Relaxed point defects in ZnAl2Se4 (I-4)

Each is one defect in a periodic cell, named by the atoms that it adds and removes. Nearby atoms may have rearranged, and its site needn't be the most stable one. Unless it was free, the lattice is the bulk crystal's, which may come from another functional.

One Al vacancy (Al17Se36Zn9, net moment 1 μB), relaxed in r2SCAN:
62
Lattice="0 0 -10.9065 8.3566 -8.3566 -5.4533 -16.7133 0 10.9065" pbc="T T T"
Zn 0 -5.572 -10.898
Al 2.812 -2.812 -10.871
Se 4.071 -6.965 -9.471
Se -1.449 -1.366 -9.473
Se -1.457 -6.95 -9.448
Se 1.458 -4.193 -9.448
Al 0.009 -2.768 -8.163
Se 6.912 -6.989 -7.049
Se 1.395 -6.895 -6.886
Se -1.394 -4.248 -6.886
Se -4.123 -1.278 -6.876
Se -4.208 -6.924 -6.787
Se 4.209 -4.219 -6.787
Zn 8.272 -8.35 -5.545
Zn 2.803 -8.329 -5.461
Al 5.636 -5.678 -5.532
Al -5.635 -5.465 -5.532
Zn -2.802 -2.814 -5.461
Al -5.589 -0.001 -5.46
Al 0 -5.572 -5.441
Se -7.493 -6.429 -4.208
Se -9.219 -4.714 -4.208
Se -1.336 -6.963 -4.002
Se 4.292 -6.969 -4.013
Se -4.291 -4.175 -4.013
Se 1.337 -4.18 -4.002
Se -6.907 -1.421 -4.02
Se -1.339 -1.45 -4.036
Al -2.871 -0.098 -2.802
Al -2.819 -5.578 -2.715
Al 2.82 -5.566 -2.715
Al -8.364 -0.019 -2.71
Se -4.221 -7.007 -1.397
Se 1.385 -7.02 -1.442
Se -12.491 -4.136 -1.397
Se -1.384 -4.124 -1.442
Se -9.742 -1.49 -1.411
Se -4.233 -1.508 -1.423
Se 1.398 -1.468 -1.368
Se -9.454 -6.717 -1.31
Se -7.258 -4.426 -1.31
Al -8.373 -8.311 0.049
Al -2.811 -8.331 0.036
Al -8.339 -2.832 0.049
Al -2.767 -2.786 -0.007
Zn -11.113 -0.035 0.036
Zn -11.084 -5.614 0.064
Zn -5.628 -5.529 0.064
Se -4.07 -4.178 1.436
Se -7.017 -1.337 1.418
Se -6.985 -7.004 1.521
Se -9.727 -4.139 1.521
Se -12.625 -1.364 1.471
Al -5.485 -2.688 2.652
Al -11.164 -2.751 2.782
Se -6.911 -4.154 3.857
Se -15.327 -1.296 4.042
Se -9.754 -1.319 4.086
Zn -8.271 -2.793 5.361
Zn -13.956 -2.751 5.49
Se -12.444 -1.423 6.924
Al -13.905 -0.035 8.235
